Relaxed structures from a DFT study of Pt on Rh's site at the 1/2⟨110⟩ 60° dislocation in Rh (Fm-3m)

They can include metastable forms and reference structures, such as a clean host or a free molecule. Learned potentials proposed many of the starting structures, and made any amorphous part.

The defect in the dipole's cell (PtRh629), relaxed in PBEsol with the first 420 atoms held:
630
Lattice="40.6923 0 -0.6684 1.2043 26.2167 0.6924 0 0 8.0214" pbc="T T T"
Rh 19.523 1.009 -0.283
Rh 24.29 0.858 -0.246
Rh 25.884 3.016 -0.175
Rh 21.156 3.115 -0.21
Rh 22.783 5.244 -0.15
Rh 38.204 7.618 -0.202
Rh 30.61 3.037 -0.112
Rh 35.337 3.162 -0.056
Rh 27.461 5.187 -0.125
Rh 32.133 5.243 -0.098
Rh 36.815 5.379 -0.078
Rh 24.398 7.395 -0.107
Rh 29.011 7.377 -0.102
Rh 19.806 7.525 -0.113
Rh 33.62 7.463 -0.122
Rh 25.966 9.565 -0.075
Rh 21.406 9.667 -0.066
Rh 40.088 3.338 0.003
Rh 22.964 11.813 -0.026
Rh 23.121 18.385 0.141
Rh 2.021 7.829 0.24
Rh 22.22 22.829 0.285
Rh 23.88 24.935 0.37
Rh 0.868 5.543 0.703
Rh 2.701 1.299 0.774
Rh 7.524 1.367 0.937
Rh 4.237 3.482 0.891
Rh 17.13 1.117 1.041
Rh 12.33 1.321 1.006
Rh 9.119 3.534 1.036
Rh 40.47 7.722 1.049
Rh 21.91 0.917 1.071
Rh 23.523 3.05 1.142
Rh 18.78 3.206 1.115
Rh 13.991 3.427 1.091
Rh 5.761 5.64 1.101
Rh 28.246 3.013 1.191
Rh 25.124 5.201 1.198
Rh 29.797 5.202 1.227
Rh 20.435 5.313 1.179
Rh 34.471 5.305 1.249
Rh 15.682 5.508 1.171
Rh 10.679 5.668 1.161
Rh 22.096 7.448 1.227
Rh 26.704 7.371 1.234
Rh 31.317 7.41 1.23
Rh 35.918 7.533 1.186
Rh 17.535 7.624 1.223
Rh 13.092 7.872 1.235
Rh 32.972 3.09 1.255
Rh 37.709 3.246 1.306
Rh 39.172 5.462 1.281
Rh 8.712 7.89 1.279
Rh 23.683 9.601 1.267
Rh 19.139 9.757 1.275
Rh 14.644 9.988 1.295
Rh 10.167 10.113 1.344
Rh 25.233 11.763 1.299
Rh 20.701 11.896 1.32
Rh 16.198 12.118 1.341
Rh 4.257 7.856 1.431
Rh 5.706 10.07 1.444
Rh 7.198 12.293 1.428
Rh 11.697 12.292 1.371
Rh 22.263 14.033 1.359
Rh 17.765 14.255 1.383
Rh 13.247 14.443 1.402
Rh 8.709 14.504 1.432
Rh 19.325 16.389 1.43
Rh 14.805 16.59 1.442
Rh 2.382 25.305 1.436
Rh 2.685 12.212 1.54
Rh 4.172 14.444 1.496
Rh 5.676 16.668 1.478
Rh 10.244 16.691 1.451
Rh 20.916 18.511 1.486
Rh 16.405 18.732 1.489
Rh 7.199 18.879 1.478
Rh 11.812 18.861 1.483
Rh 22.987 20.644 1.546
Rh 18.137 20.854 1.539
Rh 4.077 21.012 1.474
Rh 13.427 21.012 1.526
Rh 8.749 21.069 1.501
Rh 5.6 23.218 1.488
Rh 7.151 25.407 1.544
Rh 1.209 9.975 1.613
Rh 19.818 22.943 1.608
Rh 15.054 23.141 1.586
Rh 10.326 23.24 1.551
Rh 11.919 25.398 1.622
Rh 21.478 25.03 1.687
Rh 16.687 25.248 1.658
Rh 0.304 1.219 2.051
Rh 1.797 3.434 2.077
Rh 5.11 1.342 2.204
Rh 9.931 1.367 2.315
Rh 6.673 3.512 2.323
Rh 3.327 5.594 2.303
Rh 24.29 0.858 2.428
Rh 19.523 1.009 2.391
Rh 14.732 1.227 2.363
Rh 16.392 3.313 2.441
Rh 11.568 3.517 2.406
Rh 25.884 3.016 2.499
Rh 21.156 3.115 2.464
Rh 22.783 5.244 2.524
Rh 27.461 5.187 2.549
Rh 18.073 5.403 2.511
Rh 13.223 5.612 2.504
Rh 8.193 5.663 2.482
Rh 38.204 7.618 2.472
Rh 30.61 3.037 2.562
Rh 35.337 3.162 2.617
Rh 32.133 5.243 2.576
Rh 36.815 5.379 2.596
Rh 24.398 7.395 2.567
Rh 29.011 7.377 2.572
Rh 19.806 7.525 2.561
Rh 33.62 7.463 2.552
Rh 15.296 7.746 2.563
Rh 10.905 7.923 2.589
Rh 25.966 9.565 2.599
Rh 21.406 9.667 2.608
Rh 16.886 9.868 2.619
Rh 22.964 11.813 2.648
Rh 40.088 3.338 2.677
Rh 6.492 7.859 2.666
Rh 7.936 10.096 2.723
Rh 12.404 10.082 2.652
Rh 18.446 12.002 2.666
Rh 13.949 12.223 2.691
Rh 9.446 12.31 2.731
Rh 20.013 14.139 2.709
Rh 15.511 14.36 2.73
Rh 4.946 12.263 2.812
Rh 6.442 14.485 2.795
Rh 10.978 14.492 2.751
Rh 21.568 16.268 2.755
Rh 17.072 16.499 2.775
Rh 7.96 16.694 2.798
Rh 12.528 16.655 2.783
Rh 23.121 18.385 2.815
Rh 18.676 18.633 2.826
Rh 4.893 18.845 2.82
Rh 14.114 18.809 2.823
Rh 9.506 18.885 2.816
Rh 6.413 21.054 2.822
Rh 3.238 23.165 2.794
Rh 4.764 25.371 2.82
Rh 2.021 7.829 2.913
Rh 3.464 10.04 2.855
Rh 20.527 20.749 2.879
Rh 15.775 20.943 2.871
Rh 11.086 21.055 2.852
Rh 17.43 23.051 2.935
Rh 7.963 23.243 2.859
Rh 12.687 23.206 2.908
Rh 9.538 25.418 2.928
Rh 22.22 22.829 2.959
Rh 23.88 24.935 3.044
Rh 19.08 25.14 3.009
Rh 14.3 25.339 2.979
Rh 2.701 1.299 3.447
Rh 0.868 5.543 3.376
Rh 7.524 1.367 3.611
Rh 4.237 3.482 3.565
Rh 21.91 0.917 3.744
Rh 17.13 1.117 3.714
Rh 12.33 1.321 3.679
Rh 9.119 3.534 3.71
Rh 40.47 7.722 3.722
Rh 23.523 3.05 3.816
Rh 18.78 3.206 3.788
Rh 13.991 3.427 3.765
Rh 15.682 5.508 3.845
Rh 5.761 5.64 3.775
Rh 10.679 5.668 3.835
Rh 28.247 3.013 3.864
Rh 32.972 3.09 3.929
Rh 25.124 5.201 3.871
Rh 29.797 5.202 3.901
Rh 20.435 5.313 3.852
Rh 34.471 5.305 3.923
Rh 22.096 7.448 3.901
Rh 26.704 7.371 3.908
Rh 31.317 7.41 3.904
Rh 35.918 7.533 3.86
Rh 17.535 7.624 3.897
Rh 13.092 7.872 3.909
Rh 23.683 9.601 3.941
Rh 19.139 9.757 3.949
Rh 37.709 3.246 3.98
Rh 39.172 5.462 3.955
Rh 8.712 7.89 3.953
Rh 14.644 9.988 3.969
Rh 10.167 10.113 4.018
Rh 25.233 11.763 3.972
Rh 20.7 11.896 3.994
Rh 16.198 12.118 4.015
Rh 11.697 12.292 4.044
Rh 22.263 14.033 4.033
Rh 4.257 7.856 4.105
Rh 5.706 10.07 4.117
Rh 7.198 12.293 4.102
Rh 17.765 14.255 4.057
Rh 13.247 14.443 4.076
Rh 8.709 14.504 4.106
Rh 19.325 16.389 4.104
Rh 14.805 16.59 4.116
Rh 10.244 16.691 4.125
Rh 4.077 21.012 4.148
Rh 2.382 25.305 4.11
Rh 2.685 12.212 4.213
Rh 4.172 14.444 4.17
Rh 5.676 16.668 4.152
Rh 20.916 18.511 4.16
Rh 16.405 18.732 4.162
Rh 7.199 18.879 4.152
Rh 11.812 18.861 4.156
Rh 22.987 20.644 4.22
Rh 18.137 20.854 4.213
Rh 13.427 21.012 4.2
Rh 8.749 21.069 4.175
Rh 5.6 23.218 4.161
Rh 10.326 23.24 4.225
Rh 7.151 25.407 4.217
Rh 1.209 9.975 4.286
Rh 19.818 22.943 4.282
Rh 15.054 23.141 4.26
Rh 16.687 25.248 4.332
Rh 11.919 25.398 4.295
Rh 21.478 25.03 4.36
Rh 0.304 1.219 4.725
Rh 1.797 3.434 4.751
Rh 5.11 1.342 4.877
Rh 14.732 1.227 5.036
Rh 9.931 1.367 4.989
Rh 6.672 3.512 4.996
Rh 3.327 5.594 4.977
Rh 24.29 0.858 5.102
Rh 19.523 1.009 5.065
Rh 21.156 3.115 5.138
Rh 16.392 3.313 5.115
Rh 11.568 3.517 5.079
Rh 38.204 7.618 5.146
Rh 25.884 3.016 5.173
Rh 30.61 3.037 5.236
Rh 22.783 5.244 5.198
Rh 27.461 5.187 5.223
Rh 32.133 5.243 5.25
Rh 18.073 5.403 5.184
Rh 13.223 5.612 5.177
Rh 8.193 5.663 5.156
Rh 24.398 7.395 5.241
Rh 29.011 7.377 5.246
Rh 19.806 7.525 5.234
Rh 33.62 7.463 5.226
Rh 15.296 7.746 5.237
Rh 35.337 3.162 5.291
Rh 40.088 3.338 5.35
Rh 36.815 5.379 5.27
Rh 6.492 7.859 5.34
Rh 10.905 7.923 5.263
Rh 25.966 9.565 5.272
Rh 21.406 9.667 5.282
Rh 16.886 9.868 5.293
Rh 12.404 10.082 5.325
Rh 22.964 11.813 5.321
Rh 18.446 12.002 5.34
Rh 7.936 10.096 5.397
Rh 13.949 12.223 5.365
Rh 9.446 12.31 5.404
Rh 20.013 14.139 5.382
Rh 15.511 14.36 5.403
Rh 10.978 14.492 5.425
Rh 21.568 16.268 5.429
Rh 17.072 16.499 5.448
Rh 3.464 10.04 5.529
Rh 4.946 12.263 5.486
Rh 6.442 14.485 5.469
Rh 7.96 16.694 5.472
Rh 12.528 16.655 5.456
Rh 23.121 18.385 5.488
Rh 18.676 18.633 5.5
Rh 4.893 18.845 5.494
Rh 14.114 18.809 5.497
Rh 9.506 18.885 5.49
Rh 15.775 20.943 5.544
Rh 6.413 21.054 5.496
Rh 11.086 21.055 5.526
Rh 3.238 23.165 5.468
Rh 7.963 23.243 5.533
Rh 4.764 25.371 5.494
Rh 2.021 7.829 5.587
Rh 20.527 20.749 5.552
Rh 22.22 22.829 5.633
Rh 17.43 23.051 5.608
Rh 12.687 23.206 5.582
Rh 9.538 25.418 5.602
Rh 23.88 24.935 5.718
Rh 19.08 25.14 5.682
Rh 14.3 25.339 5.653
Rh 0.868 5.543 6.05
Rh 2.701 1.299 6.121
Rh 4.237 3.482 6.239
Rh 7.524 1.367 6.284
Rh 21.91 0.917 6.418
Rh 17.13 1.117 6.388
Rh 12.33 1.321 6.353
Rh 13.991 3.427 6.438
Rh 9.119 3.534 6.383
Rh 5.761 5.64 6.449
Rh 40.47 7.722 6.396
Rh 23.523 3.05 6.489
Rh 28.247 3.013 6.538
Rh 18.78 3.206 6.462
Rh 25.124 5.201 6.545
Rh 20.435 5.313 6.526
Rh 15.682 5.508 6.518
Rh 10.679 5.668 6.509
Rh 35.918 7.533 6.533
Rh 32.972 3.09 6.603
Rh 29.797 5.202 6.575
Rh 34.471 5.305 6.596
Rh 39.172 5.462 6.629
Rh 22.096 7.448 6.574
Rh 26.704 7.371 6.581
Rh 31.317 7.41 6.577
Rh 17.535 7.624 6.571
Rh 8.712 7.89 6.627
Rh 13.092 7.872 6.583
Rh 23.683 9.601 6.614
Rh 19.139 9.757 6.622
Rh 14.644 9.988 6.643
Rh 25.233 11.763 6.646
Rh 37.709 3.246 6.654
Rh 10.167 10.113 6.691
Rh 20.701 11.896 6.667
Rh 16.198 12.118 6.689
Rh 11.697 12.292 6.718
Rh 22.263 14.033 6.706
Rh 17.765 14.255 6.731
Rh 4.257 7.856 6.778
Rh 5.706 10.071 6.791
Rh 7.198 12.293 6.775
Rh 4.172 14.444 6.843
Rh 13.247 14.443 6.75
Rh 8.709 14.504 6.78
Rh 19.325 16.389 6.778
Rh 14.805 16.59 6.79
Rh 5.676 16.668 6.826
Rh 10.244 16.691 6.799
Rh 20.916 18.511 6.834
Rh 16.405 18.732 6.836
Rh 7.199 18.879 6.826
Rh 11.812 18.861 6.83
Rh 4.077 21.012 6.821
Rh 8.749 21.069 6.848
Rh 5.6 23.218 6.835
Rh 2.382 25.305 6.784
Rh 2.685 12.212 6.887
Rh 22.987 20.644 6.893
Rh 18.137 20.854 6.886
Rh 13.427 21.012 6.874
Rh 15.054 23.141 6.934
Rh 10.326 23.24 6.898
Rh 7.151 25.407 6.891
Rh 1.209 9.975 6.96
Rh 19.818 22.943 6.956
Rh 21.478 25.03 7.035
Rh 16.687 25.248 7.006
Rh 11.919 25.398 6.969
Rh 0.304 1.219 7.398
Rh 1.797 3.434 7.424
Rh 5.11 1.342 7.551
Rh 14.732 1.227 7.71
Rh 9.931 1.367 7.662
Rh 6.672 3.512 7.67
Rh 3.327 5.594 7.651
Rh 16.392 3.313 7.788
Rh 11.568 3.517 7.753
Rh 8.193 5.663 7.829
Rh 18.073 5.403 7.858
Rh 13.223 5.612 7.851
Rh 15.296 7.746 7.911
Rh 10.905 7.924 7.936
Rh 6.492 7.859 8.014
Rh 16.886 9.868 7.967
Rh 12.404 10.082 7.999
Rh 18.446 12.002 8.014
Rh 13.949 12.223 8.038
Rh 7.936 10.096 8.07
Rh 9.446 12.31 8.078
Rh 20.013 14.139 8.057
Rh 15.511 14.36 8.078
Rh 6.442 14.485 8.143
Rh 10.978 14.492 8.1
Rh 21.568 16.268 8.102
Rh 17.072 16.499 8.123
Rh 7.96 16.694 8.146
Rh 12.528 16.655 8.131
Rh 3.238 23.165 8.142
Rh 3.464 10.04 8.202
Rh 4.946 12.263 8.16
Rh 18.676 18.633 8.174
Rh 4.893 18.845 8.168
Rh 14.114 18.809 8.171
Rh 9.506 18.885 8.164
Rh 20.527 20.749 8.227
Rh 15.775 20.943 8.219
Rh 6.413 21.054 8.171
Rh 11.086 21.055 8.2
Rh 7.963 23.243 8.207
Rh 4.764 25.371 8.168
Rh 17.43 23.051 8.283
Rh 12.687 23.206 8.256
Rh 14.3 25.339 8.327
Rh 9.538 25.418 8.276
Rh 19.08 25.14 8.357
Rh 39.64 9.876 -0.3
Rh 29.058 0.85 -0.168
Rh 35.099 9.698 -0.172
Rh 36.58 11.946 -0.234
Rh 33.526 14.038 -0.163
Rh 33.828 0.95 -0.06
Rh 30.534 9.586 -0.102
Rh 27.502 11.75 -0.056
Rh 32.038 11.809 -0.12
Rh 29.013 13.96 -0.052
Rh 38.602 1.125 0.007
Rh 24.514 13.963 0.006
Rh 26.043 16.141 0.032
Rh 27.497 18.364 0.097
Rh 25.529 20.587 0.215
Rh 30.446 20.617 0.276
Rh 27.09 22.721 0.34
Rh 28.684 24.89 0.439
Rh 31.967 22.779 0.482
Rh 33.508 24.957 0.603
Rh 35.358 20.736 0.674
Rh 36.817 22.92 0.706
Rh 38.304 25.132 0.702
Rh 40.089 20.876 0.787
Rh 41.567 23.092 0.765
Rh 40.325 14.305 0.942
Rh 38.702 18.636 0.912
Rh 38.846 12.042 1.031
Rh 37.265 16.375 1.008
Rh 26.672 0.838 1.121
Rh 37.374 9.78 1.109
Rh 35.794 14.112 1.095
Pt 34.186 18.444 1.136
Rh 31.446 0.885 1.229
Rh 32.818 9.633 1.207
Rh 34.31 11.867 1.167
Rh 31.266 13.992 1.238
Rh 32.741 16.202 1.198
Rh 36.212 1.033 1.311
Rh 28.25 9.56 1.251
Rh 29.769 11.77 1.255
Rh 26.765 13.944 1.319
Rh 28.273 16.158 1.327
Rh 23.807 16.173 1.398
Rh 29.716 18.396 1.383
Rh 1.113 16.555 1.549
Rh 25.306 18.331 1.461
Rh 2.591 18.791 1.499
Rh 28.014 20.592 1.568
Rh 24.641 22.738 1.644
Rh 29.534 22.745 1.727
Rh 26.278 24.889 1.735
Rh 32.872 20.684 1.753
Rh 31.098 24.915 1.846
Rh 34.414 22.826 1.975
Rh 35.907 25.037 2
Rh 37.732 20.793 2.102
Rh 39.196 23.009 2.076
Rh 40.692 25.222 2.07
Rh 40.987 18.721 2.198
Rh 41.111 12.137 2.287
Rh 39.532 16.472 2.273
Rh 36.45 18.527 2.343
Rh 39.64 9.877 2.374
Rh 36.58 11.945 2.44
Rh 38.06 14.209 2.351
Rh 35.008 16.258 2.446
Rh 29.058 0.849 2.506
Rh 35.099 9.697 2.502
Rh 33.525 14.037 2.512
Rh 33.828 0.95 2.613
Rh 30.534 9.586 2.571
Rh 27.502 11.751 2.617
Rh 32.038 11.809 2.554
Rh 29.013 13.961 2.622
Rh 30.504 16.184 2.608
Rh 31.942 18.406 2.631
Rh 38.601 1.124 2.68
Rh 24.514 13.964 2.679
Rh 26.044 16.141 2.706
Rh 3.394 16.62 2.844
Rh 27.498 18.364 2.771
Rh 1.74 20.95 2.802
Rh 1.902 14.384 2.884
Rh 25.529 20.587 2.889
Rh 30.442 20.619 2.951
Rh 27.09 22.721 3.014
Rh 28.684 24.89 3.113
Rh 31.972 22.776 3.159
Rh 35.344 20.71 3.348
Rh 33.509 24.957 3.277
Rh 36.814 22.917 3.38
Rh 41.566 23.092 3.438
Rh 38.303 25.13 3.375
Rh 40.089 20.875 3.461
Rh 40.325 14.305 3.616
Rh 38.703 18.636 3.587
Rh 38.846 12.041 3.705
Rh 37.267 16.373 3.684
Rh 26.672 0.838 3.795
Rh 37.374 9.779 3.783
Rh 34.31 11.867 3.84
Rh 35.794 14.113 3.768
Rh 34.185 18.424 3.829
Rh 31.446 0.885 3.903
Rh 28.251 9.561 3.925
Rh 32.818 9.633 3.88
Rh 29.768 11.769 3.928
Rh 31.265 13.99 3.912
Rh 32.746 16.212 3.871
Rh 36.211 1.033 3.985
Rh 26.765 13.944 3.993
Rh 28.274 16.158 4.001
Rh 23.807 16.173 4.072
Rh 25.305 18.331 4.134
Rh 29.718 18.395 4.055
Rh 1.114 16.555 4.223
Rh 2.592 18.791 4.173
Rh 28.015 20.592 4.243
Rh 24.641 22.738 4.318
Rh 32.88 20.663 4.423
Rh 29.536 22.745 4.401
Rh 26.278 24.888 4.408
Rh 31.099 24.914 4.52
Rh 34.413 22.821 4.647
Rh 39.194 23.008 4.75
Rh 35.906 25.035 4.673
Rh 40.692 25.221 4.744
Rh 37.732 20.793 4.775
Rh 39.533 16.473 4.947
Rh 40.987 18.721 4.873
Rh 39.64 9.876 5.048
Rh 41.111 12.136 4.961
Rh 38.06 14.209 5.026
Rh 36.436 18.53 5.007
Rh 36.579 11.949 5.114
Rh 35.004 16.274 5.112
Rh 29.058 0.85 5.18
Rh 30.534 9.586 5.245
Rh 35.099 9.698 5.176
Rh 32.038 11.809 5.228
Rh 33.526 14.039 5.185
Rh 33.828 0.95 5.287
Rh 27.502 11.75 5.291
Rh 29.013 13.961 5.296
Rh 30.504 16.182 5.281
Rh 31.949 18.399 5.297
Rh 38.601 1.124 5.354
Rh 24.514 13.963 5.353
Rh 26.044 16.141 5.38
Rh 27.498 18.364 5.443
Rh 3.394 16.62 5.518
Rh 1.74 20.949 5.476
Rh 1.902 14.384 5.558
Rh 25.53 20.587 5.562
Rh 30.445 20.616 5.624
Rh 27.09 22.721 5.687
Rh 31.972 22.775 5.832
Rh 28.685 24.89 5.786
Rh 35.344 20.713 6.023
Rh 33.509 24.957 5.95
Rh 38.303 25.131 6.049
Rh 40.089 20.876 6.134
Rh 36.815 22.918 6.053
Rh 41.566 23.092 6.112
Rh 40.325 14.305 6.29
Rh 38.699 18.637 6.261
Rh 38.846 12.041 6.378
Rh 35.793 14.114 6.443
Rh 37.267 16.374 6.355
Rh 26.672 0.839 6.469
Rh 37.374 9.779 6.457
Rh 34.31 11.868 6.514
Rh 32.747 16.211 6.543
Rh 34.193 18.424 6.469
Rh 31.446 0.885 6.577
Rh 28.251 9.561 6.599
Rh 32.818 9.633 6.554
Rh 29.769 11.769 6.602
Rh 31.265 13.989 6.585
Rh 36.212 1.033 6.659
Rh 26.764 13.944 6.667
Rh 23.807 16.173 6.746
Rh 28.273 16.157 6.674
Rh 29.713 18.394 6.73
Rh 25.305 18.331 6.809
Rh 2.592 18.791 6.847
Rh 1.114 16.555 6.897
Rh 28.014 20.592 6.916
Rh 24.642 22.738 6.992
Rh 32.879 20.662 7.095
Rh 29.535 22.744 7.074
Rh 26.279 24.888 7.082
Rh 31.098 24.916 7.193
Rh 34.41 22.824 7.319
Rh 35.907 25.036 7.347
Rh 37.735 20.796 7.449
Rh 39.196 23.009 7.423
Rh 40.692 25.222 7.418
Rh 40.987 18.721 7.545
Rh 41.111 12.136 7.635
Rh 39.532 16.472 7.621
Rh 38.06 14.209 7.699
Rh 36.444 18.534 7.674
Rh 35.009 16.265 7.779
Rh 30.502 16.18 7.953
Rh 31.935 18.395 7.957
Rh 1.74 20.95 8.15
Rh 1.902 14.384 8.232
Rh 3.394 16.62 8.192
